Relaxed structures from a DFT study of the 180° domain wall on (21-30) in wurtzite Ga0.870Sc0.130N

They can include metastable forms and reference structures, such as a clean host or a free molecule. Learned potentials proposed many of the starting structures, and made any amorphous part.

The alloy with the wall at one place (Ga94N108Sc14), relaxed in r2SCAN+rVV10:
216
Lattice="10.3967 0 -0.0051 0 8.52 -0.0048 -0.014 3.0235 28.5699" pbc="T T T"
N 2.741 0.208 0.385
N 7.938 0.228 0.377
Ga 9.958 0.238 0.388
Sc 4.84 0.256 0.408
N 0.148 2.024 0.736
Ga 2.143 1.968 0.743
Ga 7.409 2.055 0.75
N 5.446 2.155 0.792
N 7.991 5.705 1.406
Ga 9.985 5.73 1.419
Ga 4.771 5.713 1.527
N 2.811 5.832 1.549
N 0.185 7.546 1.782
Ga 7.375 7.5 1.778
Ga 2.144 7.582 1.819
N 5.445 7.463 1.904
Ga 9.939 2.668 2.446
N 2.842 2.529 2.459
Ga 4.777 2.649 2.512
N 7.986 2.684 2.49
N 0.194 4.463 2.71
Ga 7.322 4.508 2.79
Sc 2.244 4.458 2.893
N 5.339 4.477 2.911
N 8.004 8.154 3.507
Ga 9.956 8.195 3.528
Ga 4.759 8.139 3.593
N 2.804 8.156 3.58
Ga 2.162 1.431 3.909
N 5.403 1.443 3.922
Ga 7.36 1.43 3.867
N 0.206 1.475 3.854
N 7.929 5.172 4.509
Sc 9.993 5.157 4.543
Ga 4.739 5.138 4.675
N 2.778 5.171 4.766
Ga 7.343 6.97 4.918
Ga 2.175 7 5.014
N 5.386 6.951 5.003
N 0.233 7.083 4.972
N 8.029 1.954 5.606
Ga 9.976 2.016 5.619
N 2.782 2.06 5.663
Ga 4.735 2.051 5.666
N 0.211 3.81 5.973
Sc 7.348 3.875 6.003
Ga 2.175 3.876 6.071
N 5.28 3.882 6.052
N 7.991 7.528 6.678
Ga 4.762 7.563 6.744
Ga 9.957 7.609 6.708
N 2.817 7.59 6.754
Ga 7.362 0.82 7.029
N 0.203 0.88 7.072
Ga 2.155 0.868 7.087
N 5.401 0.859 7.072
N 2.744 4.511 7.835
Ga 4.721 4.509 7.807
Sc 10.03 4.512 7.811
N 7.958 4.543 7.858
N 5.372 6.335 8.139
Ga 2.18 6.378 8.136
Ga 7.34 6.363 8.104
N 0.247 6.459 8.108
Ga 9.957 1.441 8.817
N 2.811 1.46 8.831
Ga 4.761 1.461 8.823
N 7.993 1.475 8.75
Ga 2.176 3.258 9.226
N 5.374 3.283 9.193
Ga 7.34 3.259 9.174
N 0.246 3.191 9.25
N 8.024 7.041 9.786
Ga 9.971 6.979 9.834
N 2.791 6.949 9.897
Ga 4.743 6.949 9.892
N 0.217 8.754 10.207
Ga 2.164 8.767 10.223
N 5.392 8.771 10.222
Ga 7.354 8.814 10.16
N 8.021 3.775 10.91
Ga 9.97 3.845 10.919
Ga 4.739 3.895 10.941
N 2.794 3.899 10.953
N 0.165 5.713 11.231
Sc 7.397 5.699 11.243
Ga 2.147 5.717 11.273
N 5.319 5.72 11.292
N 8.021 9.424 11.87
Ga 9.962 9.377 11.91
N 2.798 9.365 11.98
Ga 4.752 9.363 11.985
N 0.249 2.617 12.238
Ga 2.174 2.66 12.319
N 5.375 2.668 12.336
Ga 7.336 2.651 12.329
N 2.772 6.34 13.034
Ga 9.977 6.339 13.003
N 8.049 6.218 13.115
Ga 4.729 6.338 13.054
Ga 2.146 8.15 13.346
N 5.349 8.143 13.36
N 0.121 8.178 13.356
Sc 7.466 8.154 13.39
N 7.91 3.235 14.099
N 2.743 3.295 14.073
Ga 4.758 3.311 14.069
Sc 10.018 3.269 14.063
Ga 2.188 5.116 14.416
N 5.373 5.104 14.424
N 0.229 5.175 14.35
Ga 7.364 5.038 14.456
N 2.21 8.749 15.208
Ga 5.436 8.78 15.206
Ga 0.234 8.77 15.256
N 7.407 8.797 15.324
Ga 2.826 2.021 15.568
N 4.805 2.038 15.555
Ga 8.049 2.03 15.634
N 10.026 2.002 15.681
Sc 0.194 5.718 16.312
N 2.301 5.714 16.274
Ga 5.437 5.722 16.284
N 7.466 5.71 16.311
Ga 2.875 7.53 16.572
N 4.82 7.54 16.557
Ga 8.039 7.561 16.631
N 9.978 7.633 16.656
N 2.215 2.662 17.296
Ga 5.455 2.655 17.274
N 7.398 2.671 17.323
Ga 0.261 2.617 17.385
Ga 2.873 4.472 17.636
N 4.821 4.46 17.619
Ga 8.044 4.447 17.691
N 9.984 4.384 17.772
N 2.24 8.149 18.33
Ga 5.438 8.164 18.305
N 7.374 8.204 18.331
Ga 0.284 8.164 18.392
Ga 2.864 9.967 18.682
N 4.815 9.977 18.684
Ga 8.046 9.978 18.714
N 10.005 9.941 18.767
N 7.377 4.983 19.422
N 2.235 5.076 19.39
Ga 5.438 5.06 19.368
Ga 0.281 5.053 19.459
N 4.811 6.884 19.629
Ga 2.847 6.903 19.709
Sc 8.046 6.904 19.78
N 10.131 6.9 19.771
N 2.203 10.584 20.4
Ga 5.459 10.607 20.425
N 7.417 10.547 20.477
Ga 0.25 10.568 20.483
Ga 8.051 3.835 20.829
Ga 2.857 3.865 20.785
N 4.81 3.889 20.784
N 10.011 3.857 20.846
Ga 0.306 7.52 21.531
N 2.297 7.531 21.51
Sc 5.345 7.533 21.534
N 7.414 7.547 21.628
Ga 2.843 9.414 21.801
N 4.783 9.493 21.84
N 10.023 9.333 21.856
Ga 8.062 9.351 21.886
Ga 5.456 4.438 22.549
N 2.206 4.467 22.518
Ga 0.255 4.468 22.579
N 7.418 4.471 22.57
Ga 2.843 6.244 22.918
Ga 8.065 6.288 22.943
N 10.027 6.292 22.903
N 4.783 6.185 22.992
N 2.164 10.055 23.48
Ga 0.234 9.984 23.588
Ga 5.472 9.984 23.583
N 7.441 9.973 23.629
Ga 2.857 3.281 23.923
N 4.819 3.26 23.954
Ga 8.056 3.27 23.972
N 10.006 3.269 23.976
N 2.172 6.772 24.651
Ga 0.24 6.864 24.667
Ga 5.476 6.866 24.662
N 7.443 6.89 24.69
Sc 2.78 8.728 24.921
N 4.849 8.68 24.873
Ga 8.093 8.718 24.99
N 10.067 8.723 24.988
Ga 0.264 3.863 25.726
N 2.213 3.853 25.681
Ga 5.452 3.905 25.685
N 7.406 3.872 25.716
Ga 2.863 5.636 26.069
N 4.826 5.71 26.102
Ga 8.056 5.673 26.085
N 9.997 5.666 26.064
Sc 5.458 9.321 26.743
N 7.533 9.328 26.756
Ga 0.24 9.377 26.763
N 2.186 9.434 26.754
N 4.803 11.223 27.01
Ga 2.822 11.2 27.083
Ga 8.044 11.161 27.073
N 10.019 11.175 27.096
N 2.193 6.166 27.79
Ga 0.225 6.273 27.795
Ga 5.455 6.343 27.842
N 7.455 6.308 27.806
Ga 8.083 8.091 28.132
N 10.101 8.11 28.139
Sc 2.721 8.104 28.218
N 4.823 8.091 28.258

The alloy with the wall at one place (Ga94N108Sc14), relaxed in r2SCAN+rVV10:
216
Lattice="10.3967 0 0.0054 0 8.52 -0.0061 0.0147 3.0194 28.5699" pbc="T T T"
N 2.816 0.26 0.383
Ga 4.79 0.278 0.388
Ga 9.985 0.273 0.445
N 8.008 0.286 0.509
N 5.416 2.058 0.745
Ga 2.176 2.037 0.759
Ga 7.391 2.053 0.808
N 0.201 2.02 0.864
N 2.746 5.732 1.458
Ga 4.774 5.735 1.464
N 7.933 5.734 1.499
Sc 10.043 5.745 1.504
Ga 2.188 7.576 1.769
N 5.389 7.556 1.756
Ga 7.343 7.558 1.799
N 0.26 7.658 1.83
N 2.821 2.671 2.472
Ga 4.764 2.673 2.459
N 8.011 2.701 2.509
Ga 9.965 2.639 2.57
Ga 2.184 4.475 2.849
N 5.386 4.485 2.816
Ga 7.347 4.482 2.846
N 0.257 4.398 2.947
N 2.794 8.159 3.536
Ga 4.752 8.166 3.509
N 8.037 8.238 3.485
Ga 9.979 8.202 3.562
Ga 2.169 1.461 3.87
N 5.406 1.464 3.858
Ga 7.366 1.483 3.89
N 0.221 1.455 3.962
N 8.043 4.973 4.59
Ga 9.984 5.042 4.642
N 2.794 5.114 4.588
Ga 4.752 5.107 4.559
N 5.389 6.912 4.835
Ga 2.128 6.93 4.921
Sc 7.46 6.916 4.941
N 0.139 6.916 4.951
N 2.814 2.077 5.592
Ga 4.773 2.102 5.595
N 8.013 2.047 5.651
Ga 9.965 2.068 5.683
N 0.222 3.871 6.047
Ga 2.173 3.882 5.976
N 5.406 3.908 5.955
Ga 7.367 3.851 6.006
N 2.702 7.546 6.68
Sc 4.784 7.548 6.698
Ga 9.974 7.547 6.749
N 8.008 7.574 6.834
Ga 2.149 0.876 6.979
N 5.446 0.965 6.997
N 0.194 0.853 7.066
Ga 7.383 0.883 7.073
N 2.812 4.498 7.705
Ga 4.773 4.461 7.722
N 8.013 4.478 7.751
Ga 9.965 4.484 7.777
N 5.446 6.214 8.139
N 0.192 6.304 8.12
Ga 2.148 6.286 8.072
Ga 7.384 6.284 8.153
N 2.842 1.536 8.659
Ga 4.787 1.499 8.727
N 7.999 1.488 8.817
Ga 9.945 1.468 8.813
Ga 2.172 3.297 9.1
N 5.411 3.292 9.135
N 0.212 3.276 9.164
Ga 7.363 3.293 9.162
N 2.833 6.803 9.818
Ga 4.781 6.86 9.828
N 7.998 6.9 9.892
Ga 9.944 6.912 9.871
N 5.416 8.691 10.01
Ga 7.375 8.729 10.145
Sc 2.183 8.751 10.116
N 0.1 8.749 10.204
N 2.804 3.862 10.862
Ga 4.757 3.927 10.86
N 8.024 3.903 10.904
Ga 9.974 3.882 10.921
Ga 2.163 5.648 11.236
N 0.208 5.697 11.255
N 5.411 5.723 11.28
Ga 7.36 5.7 11.287
N 2.85 9.434 11.914
Sc 4.897 9.359 11.905
N 7.915 9.356 11.95
Ga 9.902 9.371 11.961
N 5.435 2.764 12.197
N 0.19 2.645 12.282
Ga 2.191 2.666 12.254
Ga 7.399 2.692 12.27
N 2.797 6.191 12.968
Ga 4.776 6.311 13.024
N 7.993 6.317 13.007
Ga 9.978 6.336 12.988
N 0.125 8.149 13.318
Sc 2.232 8.126 13.353
Ga 7.381 8.1 13.358
N 5.37 8.079 13.457
N 2.297 3.22 14.141
Ga 0.278 3.263 14.138
N 7.515 3.257 14.135
Sc 5.412 3.271 14.175
Ga 2.857 5.015 14.511
Ga 8.085 5.048 14.499
N 10.067 5.05 14.465
N 4.832 5.167 14.581
Ga 0.229 8.769 15.165
N 7.483 8.764 15.179
Ga 5.506 8.713 15.294
N 2.198 8.81 15.277
Ga 8.103 2.04 15.515
N 10.053 2.06 15.544
Ga 2.872 2.038 15.594
N 4.808 1.946 15.664
N 2.205 5.575 16.236
Ga 0.271 5.659 16.189
N 7.472 5.689 16.233
Ga 5.524 5.697 16.286
Ga 8.088 7.522 16.525
N 10.036 7.476 16.458
Sc 2.891 7.49 16.65
N 4.956 7.497 16.673
N 7.442 2.663 17.247
Ga 5.488 2.638 17.342
Ga 0.297 2.691 17.296
N 2.249 2.643 17.35
Ga 8.095 4.452 17.62
N 10.051 4.491 17.633
Ga 2.885 4.447 17.67
N 4.842 4.463 17.659
Sc 0.218 8.158 18.334
N 7.499 8.219 18.259
Ga 5.532 8.169 18.383
N 2.293 8.153 18.509
Ga 8.078 10.028 18.678
N 10.019 10.1 18.735
Ga 2.903 9.972 18.765
N 4.866 9.966 18.759
N 7.411 4.934 19.358
Ga 5.477 5.028 19.411
Ga 0.303 5.066 19.39
N 2.281 5.097 19.424
N 10.002 6.824 19.75
Ga 2.968 6.908 19.822
N 4.971 6.902 19.795
Sc 7.949 6.88 19.771
N 7.444 10.554 20.445
Ga 0.295 10.627 20.476
N 2.257 10.587 20.503
Ga 5.496 10.572 20.495
Ga 8.102 3.836 20.789
Ga 2.889 3.88 20.839
N 4.841 3.864 20.836
N 10.063 3.903 20.828
Sc 0.282 7.521 21.543
N 2.369 7.516 21.564
Ga 5.496 7.538 21.593
N 7.455 7.579 21.664
Ga 2.916 9.36 21.884
N 4.863 9.36 21.886
Ga 8.08 9.411 21.878
N 10.029 9.462 21.883
N 7.456 4.485 22.507
Ga 0.291 4.464 22.589
N 2.253 4.485 22.586
Ga 5.502 4.476 22.568
N 4.867 6.282 22.946
N 10.029 6.235 23.007
Ga 2.922 6.287 22.957
Ga 8.082 6.266 22.957
Ga 0.321 9.977 23.62
N 2.283 9.962 23.634
Ga 5.479 9.987 23.626
N 7.416 10.064 23.571
Ga 8.097 3.311 23.925
N 10.062 3.245 23.979
Ga 2.897 3.267 23.971
N 4.842 3.278 23.967
N 7.408 6.811 24.674
Ga 0.325 6.893 24.684
N 2.288 6.899 24.702
Ga 5.478 6.886 24.692
Ga 2.907 8.73 25.025
N 4.88 8.733 25.027
Sc 8.064 8.719 25.009
N 10.151 8.737 25.012
N 7.416 3.917 25.633
Ga 0.312 3.858 25.707
N 2.275 3.869 25.729
Ga 5.484 3.883 25.704
N 10.026 5.636 25.979
Ga 2.914 5.681 26.107
N 4.861 5.688 26.108
Ga 8.085 5.667 26.055
N 2.295 9.342 26.791
Ga 5.462 9.321 26.817
Ga 0.339 9.393 26.761
N 7.384 9.256 26.872
Ga 2.898 11.16 27.098
N 4.913 11.165 27.101
Sc 8.015 11.178 27.144
N 10.132 11.197 27.131
Sc 0.201 6.296 27.823
N 2.304 6.295 27.834
Ga 5.51 6.32 27.828
N 7.539 6.278 27.847
N 10.042 8.222 28.106
Ga 2.882 8.091 28.17
N 4.858 8.098 28.187
Ga 8.063 8.104 28.22

The alloy with the wall at one place (Ga94N108Sc14), relaxed in r2SCAN+rVV10:
216
Lattice="10.3967 0 0 0 8.52 0 0.0295 2.9991 28.572" pbc="T T T"
N 2.818 0.261 0.384
Ga 4.792 0.279 0.388
Ga 9.987 0.273 0.439
N 8.009 0.287 0.509
N 5.418 2.059 0.745
Ga 2.178 2.038 0.759
Ga 7.393 2.054 0.808
N 0.203 2.021 0.864
N 2.749 5.733 1.459
Ga 4.777 5.736 1.465
N 7.935 5.736 1.5
Sc 10.046 5.746 1.5
Ga 2.191 7.577 1.769
N 5.391 7.556 1.756
Ga 7.346 7.559 1.8
N 0.263 7.659 1.829
N 2.824 2.671 2.473
Ga 4.767 2.674 2.46
N 8.014 2.702 2.509
Ga 9.968 2.64 2.564
N 5.39 4.486 2.817
Ga 7.351 4.483 2.847
N 0.26 4.399 2.948
Ga 2.188 4.475 2.851
N 2.798 8.16 3.535
Ga 4.756 8.168 3.509
N 8.041 8.239 3.485
Ga 9.983 8.203 3.555
Ga 2.174 1.462 3.872
N 5.41 1.465 3.857
Ga 7.37 1.485 3.889
N 0.225 1.456 3.96
N 8.048 4.974 4.592
Ga 9.989 5.042 4.638
N 2.799 5.114 4.59
Ga 4.757 5.108 4.561
N 5.394 6.913 4.835
N 0.144 6.917 4.948
Ga 2.134 6.931 4.92
Sc 7.465 6.917 4.941
N 2.819 2.078 5.593
Ga 4.779 2.104 5.594
N 8.019 2.049 5.651
Ga 9.971 2.069 5.676
N 0.228 3.872 6.048
Ga 2.18 3.882 5.978
N 5.412 3.909 5.957
Ga 7.373 3.852 6.008
N 2.709 7.546 6.679
Ga 9.98 7.547 6.74
Sc 4.792 7.551 6.7
N 8.014 7.575 6.834
Ga 2.157 0.876 6.982
N 5.453 0.969 6.994
N 0.202 0.852 7.062
Ga 7.389 0.885 7.071
N 2.818 4.498 7.709
Ga 4.781 4.461 7.725
N 8.02 4.478 7.755
Ga 9.974 4.485 7.773
N 5.453 6.214 8.136
N 0.198 6.308 8.114
Ga 2.152 6.288 8.067
Ga 7.388 6.285 8.148
N 2.848 1.534 8.661
Ga 4.792 1.504 8.724
N 8.013 1.488 8.815
Ga 9.96 1.469 8.799
Ga 2.182 3.293 9.104
N 5.419 3.293 9.141
N 0.222 3.273 9.164
Ga 7.369 3.289 9.164
N 2.843 6.804 9.814
Ga 4.788 6.859 9.831
N 8.01 6.908 9.889
Ga 9.951 6.915 9.864
N 5.426 8.687 9.991
Ga 7.382 8.731 10.139
Sc 2.215 8.752 10.139
N 0.126 8.749 10.197
N 2.819 3.858 10.871
Ga 4.767 3.94 10.87
N 8.034 3.896 10.91
Ga 9.98 3.883 10.915
Ga 2.172 5.633 11.195
N 0.187 5.688 11.21
N 5.403 5.73 11.266
Ga 7.385 5.693 11.252
N 2.902 9.446 11.91
Sc 5.002 9.362 11.901
N 7.892 9.367 11.937
Ga 9.936 9.399 11.911
N 5.441 2.785 12.212
N 0.215 2.648 12.286
Ga 2.221 2.657 12.272
Ga 7.403 2.7 12.29
N 2.219 6.176 13.058
Ga 0.249 6.283 13.07
Ga 5.469 6.327 13.145
N 7.463 6.297 13.111
Sc 2.783 8.111 13.449
Ga 8.062 8.092 13.434
N 10.074 8.12 13.384
N 4.876 8.095 13.537
Ga 0.286 3.256 14.15
N 2.31 3.233 14.154
Sc 5.401 3.272 14.188
N 7.51 3.264 14.15
N 10.042 5.057 14.445
Ga 2.866 5.056 14.478
Ga 8.099 5.07 14.471
N 4.807 5.193 14.55
Ga 0.241 8.761 15.142
Ga 5.511 8.704 15.247
N 7.467 8.75 15.151
N 2.16 8.816 15.265
Ga 8.092 2.042 15.522
N 10.045 2.055 15.539
Ga 2.865 2.043 15.601
N 4.805 1.938 15.67
N 2.204 5.582 16.232
Ga 0.266 5.66 16.198
N 7.464 5.682 16.23
Ga 5.511 5.697 16.29
Ga 8.074 7.515 16.534
N 10.027 7.477 16.453
Sc 2.886 7.499 16.656
N 4.957 7.503 16.668
Ga 5.479 2.631 17.344
Ga 0.289 2.685 17.296
N 7.434 2.657 17.252
N 2.242 2.643 17.355
Ga 8.086 4.45 17.616
N 10.044 4.487 17.626
Ga 2.876 4.45 17.665
N 4.834 4.459 17.655
Sc 0.208 8.156 18.333
N 7.493 8.22 18.26
Ga 5.525 8.168 18.379
N 2.286 8.153 18.511
Ga 8.073 10.027 18.683
N 10.013 10.098 18.732
Ga 2.897 9.973 18.77
N 4.86 9.964 18.763
N 7.405 4.931 19.357
Ga 5.471 5.027 19.409
Ga 0.297 5.064 19.39
N 2.276 5.096 19.424
N 9.995 6.821 19.744
Ga 2.963 6.907 19.822
N 4.966 6.901 19.795
Sc 7.942 6.877 19.772
N 7.439 10.553 20.448
Ga 0.29 10.626 20.478
N 2.252 10.587 20.506
Ga 5.491 10.571 20.497
Ga 8.097 3.836 20.789
Ga 2.884 3.88 20.839
N 4.837 3.864 20.836
N 10.058 3.903 20.823
Sc 0.277 7.52 21.542
N 2.364 7.515 21.564
Ga 5.491 7.537 21.592
N 7.451 7.578 21.664
Ga 2.913 9.359 21.886
N 4.859 9.359 21.888
Ga 8.076 9.409 21.879
N 10.026 9.46 21.879
N 7.453 4.485 22.508
Ga 0.288 4.464 22.589
N 2.249 4.485 22.587
Ga 5.498 4.476 22.567
N 4.864 6.282 22.947
N 10.026 6.235 23.002
Ga 2.919 6.287 22.957
Ga 8.079 6.266 22.957
Ga 0.318 9.976 23.621
N 2.28 9.961 23.636
Ga 5.476 9.987 23.627
N 7.413 10.063 23.573
Ga 8.095 3.31 23.925
N 10.059 3.245 23.974
Ga 2.895 3.267 23.971
N 4.839 3.278 23.967
N 7.406 6.811 24.675
Ga 0.324 6.893 24.684
N 2.287 6.899 24.703
Ga 5.476 6.886 24.692
Ga 2.906 8.73 25.026
N 4.878 8.732 25.028
Sc 8.063 8.719 25.011
N 10.15 8.737 25.008
N 7.415 3.918 25.633
Ga 0.311 3.858 25.706
N 2.274 3.87 25.729
Ga 5.483 3.883 25.704
N 10.025 5.636 25.974
Ga 2.913 5.682 26.107
N 4.861 5.688 26.109
Ga 8.085 5.667 26.055
N 2.296 9.343 26.793
Ga 5.462 9.322 26.817
Ga 0.339 9.393 26.762
N 7.384 9.256 26.873
Ga 2.898 11.161 27.098
N 4.913 11.166 27.101
Sc 8.014 11.178 27.144
N 10.131 11.197 27.125
Sc 0.202 6.296 27.822
N 2.305 6.296 27.834
Ga 5.51 6.321 27.828
N 7.539 6.279 27.848
N 10.043 8.222 28.102
Ga 2.884 8.092 28.171
N 4.859 8.098 28.188
Ga 8.065 8.105 28.221

The alloy with the wall at one place (Ga94N108Sc14), relaxed in r2SCAN+rVV10:
216
Lattice="10.3967 0 0 0 8.52 0 0.0295 2.9991 28.572" pbc="T T T"
N 2.82 0.26 0.386
Ga 4.794 0.278 0.391
Ga 9.989 0.273 0.442
N 8.012 0.286 0.511
N 5.42 2.058 0.747
Ga 2.179 2.038 0.761
Ga 7.395 2.053 0.809
N 0.205 2.021 0.865
N 2.75 5.732 1.461
Ga 4.778 5.736 1.468
N 7.937 5.734 1.501
Sc 10.047 5.745 1.501
Ga 2.193 7.576 1.772
N 5.392 7.556 1.759
Ga 7.347 7.558 1.801
N 0.264 7.658 1.832
N 2.825 2.671 2.474
Ga 4.768 2.673 2.462
N 8.015 2.701 2.51
Ga 9.969 2.639 2.566
N 5.39 4.485 2.82
Ga 7.351 4.482 2.848
N 0.261 4.399 2.949
Ga 2.189 4.475 2.853
N 2.798 8.159 3.54
Ga 4.756 8.166 3.512
N 8.041 8.238 3.488
Ga 9.983 8.202 3.559
Ga 2.173 1.461 3.873
N 5.41 1.464 3.86
Ga 7.37 1.484 3.891
N 0.225 1.455 3.963
N 8.048 4.973 4.592
Ga 9.989 5.042 4.639
N 2.798 5.113 4.593
Ga 4.756 5.106 4.564
N 5.393 6.912 4.838
Ga 2.133 6.93 4.926
Sc 7.464 6.916 4.944
N 0.143 6.916 4.954
N 2.818 2.078 5.595
Ga 4.777 2.102 5.597
N 8.017 2.048 5.652
Ga 9.969 2.068 5.677
N 0.226 3.871 6.049
Ga 2.178 3.882 5.982
N 5.41 3.908 5.961
Ga 7.371 3.851 6.008
N 2.706 7.545 6.686
Sc 4.789 7.546 6.703
Ga 9.979 7.546 6.747
N 8.013 7.573 6.837
Ga 2.153 0.877 6.981
N 5.45 0.965 6.997
N 0.199 0.853 7.066
Ga 7.387 0.883 7.072
N 2.816 4.497 7.713
Ga 4.777 4.46 7.729
N 8.017 4.477 7.752
Ga 9.97 4.484 7.772
N 5.45 6.212 8.144
N 0.197 6.304 8.123
Ga 2.152 6.285 8.079
Ga 7.388 6.284 8.155
N 2.847 1.537 8.66
Ga 4.79 1.498 8.727
N 8.002 1.489 8.815
Ga 9.948 1.468 8.804
Ga 2.181 3.297 9.114
N 5.412 3.289 9.145
N 0.219 3.274 9.163
Ga 7.366 3.293 9.164
N 2.837 6.804 9.829
Ga 4.787 6.854 9.836
N 8.004 6.902 9.894
Ga 9.952 6.91 9.872
N 5.42 8.687 10.008
Ga 7.378 8.73 10.142
Sc 2.186 8.755 10.117
N 0.105 8.751 10.197
N 2.798 3.85 10.885
Ga 4.761 3.921 10.873
N 8.03 3.903 10.898
Ga 9.98 3.889 10.903
Ga 2.172 5.646 11.243
N 0.211 5.703 11.265
N 5.412 5.722 11.289
Ga 7.362 5.698 11.279
N 2.841 9.443 11.917
Sc 4.895 9.362 11.896
N 7.919 9.356 11.944
Ga 9.905 9.356 11.947
N 5.475 2.763 12.22
N 0.176 2.649 12.305
Ga 2.152 2.67 12.315
Ga 7.392 2.698 12.282
N 2.831 6.163 13.004
N 8.005 6.309 13.025
Ga 9.955 6.316 13.017
Ga 4.77 6.279 13.062
N 0.127 8.14 13.308
Sc 2.242 8.122 13.344
Ga 7.371 8.11 13.343
N 5.348 8.082 13.444
Ga 9.96 3.291 14.035
N 2.758 3.225 14.073
Sc 4.867 3.279 14.106
N 7.951 3.284 14.054
Ga 2.161 4.997 14.391
N 0.174 5.073 14.367
Ga 7.403 5.105 14.421
N 5.435 5.186 14.486
Ga 0.231 8.788 15.144
N 7.469 8.752 15.171
Ga 5.5 8.709 15.283
N 2.198 8.818 15.261
Ga 2.865 2.028 15.615
Ga 8.056 2.015 15.556
N 10.035 2.051 15.554
N 4.842 1.937 15.687
N 2.224 5.579 16.247
Ga 0.243 5.674 16.225
Ga 5.527 5.711 16.341
N 7.507 5.702 16.285
N 10.042 7.492 16.443
Ga 8.098 7.524 16.525
Sc 2.881 7.487 16.638
N 4.943 7.5 16.67
Ga 5.491 2.639 17.348
Ga 0.298 2.688 17.279
N 7.436 2.671 17.262
N 2.25 2.644 17.351
Ga 8.107 4.453 17.627
N 10.056 4.484 17.633
Ga 2.886 4.451 17.66
N 4.841 4.459 17.664
Sc 0.222 8.166 18.331
N 7.497 8.229 18.255
Ga 5.53 8.175 18.381
N 2.295 8.154 18.505
Ga 8.083 10.03 18.687
N 10.023 10.106 18.729
Ga 2.905 9.971 18.769
N 4.866 9.968 18.766
N 7.414 4.933 19.366
Ga 5.481 5.027 19.419
Ga 0.311 5.066 19.395
N 2.287 5.095 19.424
N 10.005 6.825 19.737
Ga 2.97 6.908 19.818
N 4.974 6.903 19.793
Sc 7.95 6.882 19.765
Ga 0.298 10.629 20.477
N 2.26 10.588 20.505
Ga 5.499 10.572 20.5
N 7.448 10.556 20.451
Ga 8.105 3.838 20.795
Ga 2.892 3.88 20.84
N 4.844 3.864 20.84
N 10.066 3.905 20.825
Sc 0.284 7.521 21.539
N 2.371 7.515 21.562
Ga 5.5 7.538 21.593
N 7.46 7.578 21.662
Ga 2.919 9.359 21.885
N 4.867 9.359 21.89
Ga 8.084 9.41 21.881
N 10.033 9.462 21.878
N 7.46 4.485 22.513
Ga 0.295 4.465 22.592
N 2.257 4.485 22.588
Ga 5.505 4.476 22.572
N 4.871 6.284 22.947
N 10.033 6.237 23.002
Ga 2.925 6.288 22.956
Ga 8.086 6.267 22.957
Ga 0.325 9.977 23.621
N 2.286 9.962 23.636
Ga 5.482 9.987 23.63
N 7.42 10.063 23.574
Ga 8.101 3.31 23.928
N 10.066 3.245 23.975
Ga 2.901 3.267 23.973
N 4.845 3.278 23.97
N 7.412 6.812 24.675
Ga 0.33 6.894 24.684
N 2.292 6.899 24.703
Ga 5.481 6.887 24.693
Ga 2.911 8.73 25.027
N 4.883 8.733 25.03
Sc 8.069 8.719 25.012
N 10.156 8.738 25.009
N 7.419 3.917 25.636
Ga 0.316 3.858 25.709
N 2.279 3.869 25.731
Ga 5.488 3.883 25.707
N 10.03 5.636 25.974
Ga 2.918 5.682 26.108
N 4.865 5.688 26.11
Ga 8.089 5.668 26.056
N 2.3 9.343 26.793
Ga 5.466 9.322 26.82
Ga 0.343 9.393 26.763
N 7.388 9.256 26.875
Ga 2.902 11.161 27.1
N 4.917 11.166 27.104
Sc 8.018 11.178 27.146
N 10.136 11.197 27.127
Sc 0.205 6.296 27.823
N 2.308 6.295 27.835
Ga 5.513 6.321 27.83
N 7.543 6.278 27.849
N 10.046 8.223 28.102
Ga 2.886 8.092 28.173
N 4.862 8.098 28.19
Ga 8.068 8.104 28.222
